Relaxed structures from a DFT study of these cases:
- H2O adsorbed on a full inhibitor layer of aniline (bound by aniline + OH* → C6H6N* + H2O; 3.6 per nm²) on wurtzite CoO(0001) with 5.7 bridging OH per nm² (a model of cobalt's native oxide)
- the reaction C6H6N* + H2O → aniline + OH* at a full inhibitor layer of aniline (bound by aniline + OH* → C6H6N* + H2O; 3.6 per nm²) on wurtzite CoO(0001) with 5.7 bridging OH per nm² (a model of cobalt's native oxide)

They can include metastable forms and reference structures, such as a clean host or a free molecule. Learned potentials proposed many of the starting structures, and made any amorphous part.

A slab (C30Co48H43N5O52), relaxed in r2SCAN+rVV10 with the first 40 atoms held:
178
Lattice="12.7368 0 0 -6.3684 11.0304 0 0 0 30" pbc="T T F"
H 1.754 0.906 6
H 8.122 0.905 6.001
H 0.161 3.662 6
H 6.529 3.664 6.001
H -1.429 6.42 6.001
H 4.937 6.42 6
H -3.023 9.176 6.001
H 3.343 9.177 6.001
O 1.616 0.841 6.953
O 7.983 0.842 6.953
O 4.662 0.851 7.036
O 11.029 0.853 7.035
O 0.023 3.599 6.952
O 3.07 3.609 7.035
O 6.391 3.6 6.953
O 9.437 3.61 7.036
O -1.568 6.356 6.953
O 1.477 6.366 7.035
O 4.799 6.357 6.953
O 7.845 6.368 7.035
O -3.161 9.113 6.953
O -0.115 9.124 7.035
O 3.206 9.114 6.953
O 6.253 9.125 7.036
Co -0.131 1.685 7.573
Co 6.237 1.686 7.574
Co -1.722 4.443 7.574
Co 4.645 4.444 7.575
Co -3.314 7.199 7.574
Co 3.053 7.201 7.575
Co -4.906 9.958 7.574
Co 1.461 9.959 7.574
Co 3.227 1.888 7.74
Co 9.595 1.89 7.74
Co 1.635 4.645 7.739
Co 8.002 4.647 7.74
Co 0.044 7.403 7.741
Co 6.411 7.405 7.74
Co -1.549 10.16 7.74
Co 4.818 10.162 7.739
O -0.109 1.87 9.517
O 6.314 1.861 9.521
O 4.698 4.525 9.541
O 3.231 7.338 9.482
O -3.186 7.381 9.539
O -4.758 10.133 9.522
O 1.555 10.059 9.511
O -1.678 4.594 9.567
O 3.184 1.823 9.695
O 9.485 1.867 9.672
O 1.55 4.541 9.689
O 7.921 4.615 9.697
O -0.031 7.307 9.691
O 6.361 7.405 9.685
O -1.548 10.108 9.721
O 4.824 10.158 9.666
Co 7.884 0.887 10.128
Co 1.486 0.953 10.127
Co 3.2 9.191 10.085
Co 1.639 6.429 10.184
Co 4.778 6.37 10.151
Co -0.102 3.664 10.265
Co 6.305 3.668 10.254
Co -1.666 6.414 10.293
Co 7.972 6.482 10.291
Co -3.205 9.204 10.256
Co 4.791 0.941 10.363
Co 11.076 0.965 10.359
Co 3.139 3.653 10.39
Co 9.495 3.681 10.402
Co 0.035 9.148 10.362
Co 6.409 9.265 10.352
O 7.822 0.661 12.025
O 1.408 1.079 12.045
O 3.3 9.071 11.977
O 4.91 6.213 12.078
O 1.845 6.473 12.105
O 6.357 3.617 12.2
O -0.073 3.66 12.231
O 7.955 6.564 12.248
O -3.176 9.232 12.214
O 10.932 0.917 12.262
O -1.629 6.412 12.271
O 6.461 9.357 12.304
O 4.811 0.982 12.35
O 3.04 3.645 12.398
O 9.386 3.612 12.369
O 0.073 9.003 12.358
Co 3.444 7.327 12.705
Co 1.743 9.928 12.726
Co -1.72 4.547 12.77
Co 0.128 7.108 12.841
Co 6.306 7.433 12.771
Co -1.5 10.09 12.767
Co -4.685 10.346 12.841
Co -0.163 1.807 12.94
Co 3.058 1.76 12.854
Co 6.518 1.785 12.9
Co 4.756 4.48 12.86
Co 1.467 4.706 12.882
Co 7.846 4.723 12.915
Co -3.197 7.428 13.013
Co 4.727 10.078 13.017
Co 9.239 1.629 13.074
O 4.786 8.102 14
O 3.06 10.673 14.073
O 2.649 0.426 14.304
H -0.993 3.803 14.352
N 0.721 5.878 14.385
H 7.495 8.764 14.366
N 7.766 2.125 14.486
H 5.535 3.194 14.637
H 11.071 0.922 14.702
N -0.755 1.376 14.719
H 7.843 3.13 14.664
N 7.367 5.165 14.777
H 1.51 6.363 14.812
O -1.683 9.945 14.766
N -2.999 7.504 14.944
H 4.853 7.858 14.931
H -2.057 9.034 14.912
H -2.47 10.558 14.861
H 2.034 0.673 15.009
C 5.167 4.158 14.991
H 0.603 10.637 15.009
H 2.832 10.623 15.009
C -1.173 4.559 15.132
H 7.954 5.89 15.184
H 3.195 3.389 15.31
C 6.146 5.146 15.349
C -0.186 5.526 15.382
H -2.346 6.874 15.399
C -5.013 8.754 15.43
H 1.434 2.601 15.492
C 3.875 4.199 15.55
C 7.595 1.529 15.748
C 7.217 0.188 15.89
H 9.937 3.408 15.896
C -3.872 8.062 15.864
H 6 9.918 15.922
C -0.378 1.593 16.018
C -2.098 4.204 16.11
C 0.836 2.233 16.322
C 5.751 6.094 16.335
C 6.861 9.385 16.313
C 3.488 5.203 16.413
C -0.153 6.111 16.657
H 6.488 6.801 16.698
H 7.992 3.339 16.842
H 2.487 5.223 16.825
C 4.465 6.126 16.828
H 10.575 0.752 16.902
C 7.77 2.281 16.923
H 0.602 6.86 16.874
C 11.541 1.212 17.103
C 0.71 10.638 17.143
H 0.389 9.604 17.21
C -3.657 8.009 17.255
C -2.056 4.79 17.363
C 1.232 2.448 17.633
C -1.056 5.724 17.635
H 4.212 6.877 17.57
H -2.785 7.49 17.628
C 7.093 9.328 17.681
H 2.182 2.935 17.83
H 9.982 4.491 18.134
C -4.529 8.627 18.137
C 7.636 1.695 18.173
C 7.307 0.349 18.297
C -0.802 1.444 18.408
H 6.432 9.834 18.371
H -0.984 6.163 18.623
C 0.42 2.051 18.691
H 7.778 2.302 19.06
H 11.276 1.147 19.218
H -4.327 8.573 19.201
H 0.828 10.926 19.274
H 0.729 2.219 19.715

A slab (C30Co48H43N5O52), relaxed in r2SCAN+rVV10 with the first 40 atoms held:
178
Lattice="12.7368 0 0 -6.3684 11.0304 0 0 0 30" pbc="T T F"
H 1.754 0.906 6
H 8.122 0.905 6.001
H 0.161 3.662 6
H 6.529 3.664 6.001
H -1.429 6.42 6.001
H 4.937 6.42 6
H -3.023 9.176 6.001
H 3.343 9.177 6.001
O 1.616 0.841 6.953
O 7.983 0.842 6.953
O 4.662 0.851 7.036
O 11.029 0.853 7.035
O 0.023 3.599 6.952
O 3.07 3.609 7.035
O 6.391 3.6 6.953
O 9.437 3.61 7.036
O -1.568 6.356 6.953
O 1.477 6.366 7.035
O 4.799 6.357 6.953
O 7.845 6.368 7.035
O -3.161 9.113 6.953
O -0.115 9.124 7.035
O 3.206 9.114 6.953
O 6.253 9.125 7.036
Co -0.131 1.685 7.573
Co 6.237 1.686 7.574
Co -1.722 4.443 7.574
Co 4.645 4.444 7.575
Co -3.314 7.199 7.574
Co 3.053 7.201 7.575
Co -4.906 9.958 7.574
Co 1.461 9.959 7.574
Co 3.227 1.888 7.74
Co 9.595 1.89 7.74
Co 1.635 4.645 7.739
Co 8.002 4.647 7.74
Co 0.044 7.403 7.741
Co 6.411 7.405 7.74
Co -1.549 10.16 7.74
Co 4.818 10.162 7.739
O -0.099 1.87 9.519
O 6.314 1.857 9.522
O 4.699 4.514 9.541
O 3.225 7.335 9.481
O -3.186 7.401 9.541
O -4.749 10.131 9.524
O 1.545 10.056 9.514
O -1.68 4.59 9.564
O 3.174 1.826 9.695
O 9.486 1.86 9.672
O 1.549 4.544 9.69
O 7.921 4.607 9.696
O -0.03 7.317 9.691
O 6.355 7.403 9.681
O -1.552 10.107 9.722
O 4.823 10.155 9.665
Co 1.487 0.944 10.144
Co 7.883 0.883 10.129
Co 4.773 6.364 10.136
Co 3.196 9.19 10.071
Co 1.633 6.43 10.19
Co -0.102 3.665 10.265
Co 6.306 3.662 10.258
Co -1.668 6.416 10.277
Co 7.975 6.48 10.268
Co -3.203 9.216 10.296
Co 6.416 9.265 10.341
Co 4.781 0.939 10.356
Co 11.084 0.966 10.352
Co 3.135 3.654 10.395
Co 9.497 3.675 10.402
Co 0.024 9.151 10.379
O 7.835 0.662 12.032
O 3.296 9.062 11.963
O 1.402 1.035 12.065
O 4.892 6.198 12.062
O 1.832 6.473 12.111
O 6.361 3.61 12.208
O -0.075 3.66 12.231
O -1.623 6.405 12.243
O 7.946 6.553 12.22
O 10.953 0.914 12.257
O 4.794 1.007 12.335
O -3.157 9.283 12.258
O 6.469 9.338 12.291
O 3.031 3.649 12.405
O 9.389 3.596 12.369
O 0.061 9.015 12.383
Co 3.436 7.319 12.698
Co 6.296 7.419 12.721
Co 1.747 9.92 12.711
Co -1.721 4.552 12.773
Co 0.113 7.11 12.843
Co -1.485 10.131 12.835
Co -0.151 1.811 12.947
Co 3.031 1.764 12.855
Co 6.512 1.776 12.885
Co 4.755 4.472 12.857
Co 1.454 4.708 12.897
Co 7.858 4.722 12.906
Co -4.717 10.321 12.944
Co -3.2 7.448 12.962
Co 4.74 10.067 12.976
Co 9.264 1.625 13.075
O 4.785 8.092 13.981
O 3.098 10.667 14.05
O 2.609 0.488 14.357
H -1.031 3.805 14.38
N 0.695 5.875 14.394
N 7.755 2.092 14.497
H 7.293 8.378 14.489
H 11.094 0.93 14.71
N -0.765 1.444 14.73
H 7.809 3.101 14.66
H 5.534 3.247 14.656
N 7.411 5.17 14.773
H 1.475 6.363 14.834
O -1.619 10.324 14.828
N -3.007 7.484 14.856
H 4.855 7.827 14.906
H -2.513 10.813 14.875
C 5.187 4.222 15.003
H 2.95 10.579 14.997
H 1.981 0.711 15.06
C -1.251 4.609 15.102
H 0.934 10.52 15.079
H 8.033 5.885 15.153
H 3.195 3.504 15.331
C 6.191 5.196 15.342
H -2.132 7.169 15.259
H -0.974 10.834 15.338
C -0.259 5.569 15.363
C -4.968 8.771 15.385
H 1.39 2.728 15.513
C 3.896 4.301 15.558
C -3.676 8.309 15.709
C 7.583 1.517 15.761
H 9.784 3.54 15.821
C 7.354 0.142 15.947
H 6.052 9.924 15.944
C -0.428 1.721 16.028
C -2.246 4.333 16.035
C 7.049 9.604 16.233
C 0.762 2.402 16.339
C 5.816 6.169 16.312
C 3.532 5.331 16.402
C -0.288 6.215 16.607
H 6.568 6.873 16.652
H 7.75 3.388 16.81
H 2.531 5.385 16.811
C 4.53 6.237 16.804
H 0.476 6.953 16.835
H 10.52 0.875 16.896
C 7.613 2.318 16.92
C -3.141 8.749 16.942
C 11.466 1.372 17.105
C -2.281 5 17.248
H -2.137 8.441 17.208
C 0.828 10.625 17.217
H 0.643 9.561 17.312
C -5.139 10.027 17.436
C -1.275 5.918 17.537
H 4.291 7.006 17.533
C 1.103 2.701 17.649
C -3.857 9.586 17.774
H 2.034 3.219 17.851
H 9.691 4.774 17.98
H -5.688 10.691 18.089
C 7.459 1.766 18.181
C 7.258 0.398 18.348
C -0.932 1.687 18.409
H -1.265 6.418 18.498
C 0.262 2.346 18.699
H -3.409 9.917 18.706
H 7.49 2.417 19.048
H 11.127 1.413 19.211
H 0.766 11.004 19.336
H 0.527 2.583 19.721

A slab (C30Co48H41N5O51), relaxed in r2SCAN+rVV10 with the first 40 atoms held:
175
Lattice="12.7368 0 0 -6.3684 11.0304 0 0 0 30" pbc="T T F"
H 1.754 0.906 6
H 8.122 0.905 6.001
H 0.161 3.662 6
H 6.529 3.664 6.001
H -1.429 6.42 6.001
H 4.937 6.42 6
H -3.023 9.176 6.001
H 3.343 9.177 6.001
O 1.616 0.841 6.953
O 7.983 0.842 6.953
O 4.662 0.851 7.036
O 11.029 0.853 7.035
O 0.023 3.599 6.952
O 3.07 3.609 7.035
O 6.391 3.6 6.953
O 9.437 3.61 7.036
O -1.568 6.356 6.953
O 1.477 6.366 7.035
O 4.799 6.357 6.953
O 7.845 6.368 7.035
O -3.161 9.113 6.953
O -0.115 9.124 7.035
O 3.206 9.114 6.953
O 6.253 9.125 7.036
Co -0.131 1.685 7.573
Co 6.237 1.686 7.574
Co -1.722 4.443 7.574
Co 4.645 4.444 7.575
Co -3.314 7.199 7.574
Co 3.053 7.201 7.575
Co -4.906 9.958 7.574
Co 1.461 9.959 7.574
Co 3.227 1.888 7.74
Co 9.595 1.89 7.74
Co 1.635 4.645 7.739
Co 8.002 4.647 7.74
Co 0.044 7.403 7.741
Co 6.411 7.405 7.74
Co -1.549 10.16 7.74
Co 4.818 10.162 7.739
O -0.078 1.9 9.502
O 6.312 1.872 9.514
O 4.714 4.541 9.547
O -3.202 7.345 9.533
O 3.231 7.37 9.49
O 1.499 10.081 9.541
O -4.801 10.155 9.503
O -1.672 4.584 9.564
O 9.49 1.848 9.677
O 3.189 1.851 9.686
O 1.565 4.568 9.694
O 7.92 4.611 9.715
O -0.016 7.355 9.704
O 6.407 7.383 9.693
O -1.558 10.069 9.686
O 4.772 10.091 9.664
Co 1.506 0.967 10.117
Co 4.785 6.396 10.135
Co 7.856 0.9 10.181
Co 11.119 0.928 10.242
Co 1.643 6.454 10.196
Co -3.229 9.201 10.163
Co 3.123 9.202 10.158
Co 4.787 0.899 10.301
Co -0.081 3.686 10.266
Co 6.304 3.659 10.285
Co -1.645 6.422 10.252
Co 6.395 9.247 10.33
Co 3.155 3.675 10.397
Co 9.5 3.678 10.374
Co 7.99 6.46 10.38
Co -0.008 9.181 10.468
O 1.456 1.083 12.034
O 7.841 0.883 12.103
O 4.916 6.285 12.065
O 1.852 6.507 12.122
O -3.318 9.228 12.07
O 3.118 9.163 12.076
O 4.754 0.841 12.223
O 11.106 0.859 12.154
O 6.337 3.598 12.239
O -0.049 3.677 12.229
O -1.57 6.403 12.216
O 6.41 9.33 12.285
O 9.43 3.593 12.387
O 3.045 3.676 12.414
O 8.011 6.506 12.359
O -0.047 9.109 12.485
Co 3.439 7.396 12.706
Co 9.475 1.669 12.769
Co 3.116 1.771 12.778
Co 4.762 4.547 12.839
Co -1.679 4.57 12.782
Co 0.142 7.183 12.83
Co 6.344 7.435 12.785
Co 1.593 10.111 12.832
Co -4.754 10.322 12.803
Co -0.071 1.829 12.927
Co 1.467 4.743 12.908
Co -3.094 7.495 12.89
Co 6.277 1.779 12.987
Co 7.86 4.631 13.011
Co 4.696 10.078 12.995
Co -1.784 10.048 13.132
O 2.983 0.212 14.046
O 4.804 8.15 14.011
O 3.086 10.934 14.094
H -0.966 3.743 14.436
N 0.669 5.893 14.398
N -2.267 8.38 14.472
H 7.848 1.106 14.644
H 7.815 8.316 14.634
N -0.593 1.349 14.697
N 6.849 1.265 14.733
H 5.35 3.436 14.657
H 11.236 0.897 14.755
H -1.395 8.009 14.844
N 7.45 5.075 14.865
H 1.417 6.403 14.867
H 4.8 7.885 14.94
H 2.759 0.209 14.984
C 5.113 4.45 14.993
H 2.979 10.799 15.042
C -1.276 4.59 15.066
H 1.674 2.545 15.211
H 3.026 4.023 15.252
C -0.348 5.621 15.315
H 8.133 5.681 15.315
C 6.232 5.255 15.398
C 3.833 4.694 15.523
C -4.443 8.808 15.482
C -3.042 8.829 15.552
H 9.694 3.56 15.713
H 4.437 1.463 15.869
C -0.127 1.655 15.948
C -2.361 4.379 15.917
C 6.578 1.495 16.063
C 1.097 2.327 16.109
C 3.596 5.732 16.403
C 5.972 6.245 16.39
H 6.431 9.398 16.362
C -0.528 6.391 16.473
C -5.226 9.386 16.474
C 5.267 1.585 16.56
H 8.656 1.601 16.631
H 0.183 7.182 16.698
C -2.459 9.387 16.699
H 2.606 5.897 16.812
H 6.808 6.822 16.77
H -1.377 9.44 16.769
C 4.699 6.476 16.861
H 10.928 0.838 17.024
C 7.631 1.64 16.993
C -2.555 5.186 17.027
C 11.876 1.363 17.116
C -1.612 6.173 17.311
C 1.542 2.725 17.358
H 2.477 3.266 17.443
H 4.55 7.242 17.617
C -4.633 9.944 17.599
H 9.336 5.022 17.682
C -3.245 9.92 17.71
C 5.03 1.81 17.907
H -1.731 6.793 18.191
H 4.007 1.859 18.26
C 7.387 1.865 18.337
C -0.408 1.758 18.363
H -5.239 10.41 18.364
C 0.795 2.447 18.5
H -2.763 10.357 18.577
C 6.08 1.953 18.81
H 8.224 1.981 19.018
H 11.732 1.531 19.24
H 1.141 2.765 19.475
H 5.883 2.131 19.86

A slab (C24Co48H36N4O52), relaxed in r2SCAN+rVV10 with the first 40 atoms held:
164
Lattice="12.7368 0 0 -6.3684 11.0304 0 0 0 30" pbc="T T F"
H 1.754 0.906 6
H 8.122 0.905 6.001
H 0.161 3.662 6
H 6.529 3.664 6.001
H -1.429 6.42 6.001
H 4.937 6.42 6
H -3.023 9.176 6.001
H 3.343 9.177 6.001
O 1.616 0.841 6.953
O 7.983 0.842 6.953
O 4.662 0.851 7.036
O 11.029 0.853 7.035
O 0.023 3.599 6.952
O 3.07 3.609 7.035
O 6.391 3.6 6.953
O 9.437 3.61 7.036
O -1.568 6.356 6.953
O 1.477 6.366 7.035
O 4.799 6.357 6.953
O 7.845 6.368 7.035
O -3.161 9.113 6.953
O -0.115 9.124 7.035
O 3.206 9.114 6.953
O 6.253 9.125 7.036
Co -0.131 1.685 7.573
Co 6.237 1.686 7.574
Co -1.722 4.443 7.574
Co 4.645 4.444 7.575
Co -3.314 7.199 7.574
Co 3.053 7.201 7.575
Co -4.906 9.958 7.574
Co 1.461 9.959 7.574
Co 3.227 1.888 7.74
Co 9.595 1.89 7.74
Co 1.635 4.645 7.739
Co 8.002 4.647 7.74
Co 0.044 7.403 7.741
Co 6.411 7.405 7.74
Co -1.549 10.16 7.74
Co 4.818 10.162 7.739
O -0.021 1.886 9.501
O 6.369 1.889 9.508
O 3.199 7.376 9.492
O 1.483 10.055 9.542
O -4.8 10.154 9.5
O -1.662 4.554 9.57
O 4.714 4.597 9.554
O -3.218 7.358 9.55
O 9.446 1.828 9.678
O 3.244 1.874 9.673
O 1.563 4.551 9.697
O 7.942 4.636 9.717
O -0.041 7.309 9.69
O 6.376 7.387 9.699
O -1.618 10.035 9.679
O 4.77 10.102 9.654
Co 1.573 0.957 10.106
Co 7.865 0.836 10.225
Co 4.819 0.871 10.21
Co 11.125 0.949 10.17
Co 6.307 3.711 10.218
Co 1.631 6.445 10.217
Co 4.742 6.448 10.215
Co 3.122 9.202 10.17
Co -0.071 3.666 10.291
Co -1.673 6.401 10.264
Co -3.278 9.197 10.264
Co 6.394 9.264 10.337
Co 3.172 3.692 10.394
Co 9.505 3.661 10.369
Co 7.967 6.489 10.394
Co -0.045 9.143 10.431
O 1.686 1.108 12.007
O 4.927 0.793 12.149
O 11.126 0.991 12.079
O 4.808 6.433 12.147
O 1.82 6.463 12.128
O 3.2 9.221 12.061
O 7.811 0.723 12.204
O 6.327 3.756 12.227
O -1.643 6.331 12.229
O -3.414 9.281 12.177
O -0.051 3.59 12.266
O 6.423 9.436 12.265
Co 6.395 1.924 12.416
O 9.402 3.556 12.374
O 3.117 3.683 12.412
O 7.955 6.559 12.388
O -0.106 9.033 12.387
Co 9.442 1.639 12.779
Co 0.04 1.708 12.791
Co 3.305 1.778 12.765
Co -1.686 4.499 12.814
Co 0.097 7.106 12.814
Co 6.303 7.565 12.79
Co 1.484 4.685 12.904
Co 4.736 4.693 12.868
Co -3.123 7.521 12.908
Co 4.678 10.171 12.884
Co 7.928 4.708 13.027
Co 3.279 7.473 12.995
Co 1.617 9.918 13.028
Co -1.739 10.009 13.037
Co -4.782 10.459 13.085
O 9.608 0.097 14.101
O 3.347 0.272 14.078
O 4.891 8.279 14.083
O 1.839 8.38 14.311
N 0.29 0.448 14.417
N 0.618 5.702 14.397
N -2.161 8.343 14.441
H -0.78 3.4 14.476
H 5.887 10.82 14.548
H 5.376 3.363 14.629
H -1.224 8.03 14.689
H 1.205 6.44 14.791
N 7.557 4.886 14.922
H 3.182 0.261 15.027
C 5.188 4.374 14.996
H 4.95 8.045 15.016
H 7.98 8.2 14.983
H 9.601 0.19 15.057
H 2.144 2.247 15.099
H 3.06 4.095 15.148
C -1.184 4.213 15.083
H 2.385 8.647 15.059
C -0.387 5.366 15.283
C 3.898 4.714 15.443
C 6.329 5.144 15.41
H 8.259 5.436 15.412
C 0.419 1.096 15.65
C -2.785 8.807 15.598
C -4.177 8.719 15.746
H 9.893 3.031 15.755
C 1.428 2.039 15.889
C -2.267 3.935 15.924
C 3.685 5.791 16.289
C -0.704 6.186 16.382
C 6.085 6.165 16.37
H 11.459 0.111 16.529
H -0.981 9.515 16.529
H 2.684 6.044 16.618
H -0.099 7.07 16.563
C -2.059 9.426 16.632
C 12.244 0.847 16.69
C 4.805 6.472 16.788
H 6.935 6.708 16.766
C -4.814 9.247 16.862
H 6.844 9.176 16.941
C -2.591 4.787 16.965
C 1.515 2.7 17.106
C -1.783 5.904 17.198
H 2.309 3.422 17.263
H 4.669 7.259 17.525
H 9.299 4.576 17.607
C -2.701 9.941 17.748
C -0.408 1.516 17.9
C -4.086 9.866 17.871
H -2.013 6.574 18.018
C 0.598 2.451 18.12
H -2.116 10.423 18.524
H 11.6 1.309 18.676
H -4.59 10.296 18.727
H 0.663 2.979 19.063

A slab (C24Co48H36N4O52), relaxed in r2SCAN+rVV10 with the first 40 atoms held:
164
Lattice="12.7368 0 0 -6.3684 11.0304 0 0 0 30" pbc="T T F"
H 1.754 0.906 6
H 8.122 0.905 6.001
H 0.161 3.662 6
H 6.529 3.664 6.001
H -1.429 6.42 6.001
H 4.937 6.42 6
H -3.023 9.176 6.001
H 3.343 9.178 6.001
O 1.616 0.842 6.953
O 7.983 0.842 6.953
O 4.662 0.851 7.036
O 11.029 0.853 7.035
O 0.023 3.598 6.952
O 3.07 3.609 7.035
O 6.391 3.6 6.953
O 9.437 3.61 7.036
O -1.568 6.356 6.953
O 1.477 6.366 7.036
O 4.799 6.357 6.953
O 7.845 6.368 7.035
O -3.161 9.113 6.953
O -0.115 9.124 7.035
O 3.206 9.114 6.953
O 6.253 9.126 7.036
Co -0.131 1.685 7.573
Co 6.238 1.686 7.574
Co -1.722 4.443 7.574
Co 4.645 4.444 7.574
Co -3.314 7.199 7.574
Co 3.053 7.201 7.574
Co -4.906 9.958 7.574
Co 1.46 9.959 7.574
Co 3.228 1.888 7.74
Co 9.595 1.89 7.74
Co 1.635 4.645 7.739
Co 8.002 4.647 7.74
Co 0.044 7.403 7.741
Co 6.411 7.405 7.739
Co -1.55 10.16 7.74
Co 4.818 10.162 7.739
O -0.036 1.877 9.503
O 6.357 1.891 9.506
O 4.714 4.586 9.546
O 3.18 7.36 9.5
O -4.821 10.138 9.505
O 1.487 10.079 9.527
O -1.659 4.585 9.579
O -3.191 7.341 9.564
O 9.462 1.845 9.68
O 3.225 1.858 9.671
O 1.557 4.54 9.697
O 7.946 4.632 9.716
O -0.027 7.314 9.694
O 6.381 7.38 9.697
O -1.662 10.049 9.666
O 4.753 10.086 9.658
Co 1.556 0.943 10.105
Co 4.809 0.875 10.216
Co 7.872 0.857 10.207
Co 11.119 0.934 10.183
Co 6.31 3.713 10.214
Co 1.62 6.425 10.25
Co 4.741 6.438 10.191
Co 3.101 9.191 10.162
Co -0.084 3.663 10.289
Co -1.641 6.414 10.334
Co -3.296 9.184 10.271
Co 6.377 9.25 10.349
Co 3.17 3.679 10.378
Co 9.518 3.677 10.379
Co 7.977 6.485 10.389
Co -0.067 9.169 10.37
O 1.658 1.075 12.009
O 11.097 0.926 12.096
O 4.807 6.412 12.119
O 3.098 9.183 12.06
O 4.905 0.792 12.157
O 7.809 0.788 12.178
O 6.34 3.77 12.222
O 1.8 6.369 12.168
O -3.445 9.26 12.185
O -0.085 3.546 12.256
O -1.522 6.384 12.317
O -0.139 9.133 12.298
O 6.374 9.399 12.284
Co 6.351 1.939 12.407
O 3.144 3.637 12.387
O 9.438 3.578 12.384
O 7.964 6.558 12.383
Co 0.012 1.672 12.788
Co 3.276 1.744 12.772
Co 9.446 1.657 12.787
Co 6.289 7.529 12.799
Co -1.651 4.54 12.869
Co 1.49 4.574 12.904
Co 4.734 4.679 12.863
Co 0.19 7.253 12.913
Co 3.253 7.43 12.935
Co -3.108 7.503 12.909
Co 4.608 10.107 12.884
Co 7.944 4.706 13.02
Co -1.766 10.004 13.033
Co 1.557 9.992 12.999
Co -4.822 10.43 13.09
O 9.525 0.058 14.086
O 3.313 0.238 14.081
O 4.792 8.208 14.066
O 1.543 8.301 14.158
N 0.252 0.421 14.42
H -0.821 3.213 14.522
N 0.734 5.401 14.511
N -2.173 8.318 14.453
H 5.828 10.815 14.535
H 5.39 3.366 14.615
H -1.256 7.956 14.717
N 7.538 4.941 14.9
H 1.311 6.141 14.899
H 9.506 0.105 15.045
H 3.154 0.224 15.031
C 5.183 4.368 14.996
H 4.824 8.049 15.015
H 7.963 8.212 14.983
H 2.138 2.177 15.133
C -1.212 4.066 15.079
H 1.758 8.309 15.095
H 3.069 4.021 15.199
C -0.34 5.165 15.316
C 6.312 5.16 15.404
H 8.232 5.508 15.384
C 3.897 4.658 15.487
C -2.795 8.779 15.613
C 0.396 1.041 15.666
H 9.764 3.002 15.69
C -4.189 8.711 15.756
C 1.424 1.958 15.923
C 10.388 3.871 15.875
C 3.674 5.712 16.357
C -0.678 6.031 16.382
C 6.059 6.165 16.381
H 11.411 0.082 16.521
H -0.03 6.877 16.592
H -0.984 9.438 16.563
C 12.215 0.792 16.7
H 2.677 5.915 16.731
C -2.063 9.366 16.661
C 4.784 6.426 16.834
H 6.903 6.726 16.766
C -2.671 4.753 16.889
C -4.82 9.229 16.879
H 6.836 9.174 16.954
C -1.811 5.828 17.142
C 1.526 2.592 17.152
H 2.333 3.296 17.321
H 9.179 4.602 17.492
H 4.642 7.198 17.586
C -2.699 9.872 17.785
C -0.424 1.435 17.922
H -2.043 6.525 17.94
C -4.086 9.817 17.902
C 0.604 2.341 18.162
H -2.109 10.33 18.571
H 11.578 1.231 18.693
H -4.586 10.24 18.764
H 0.682 2.848 19.116
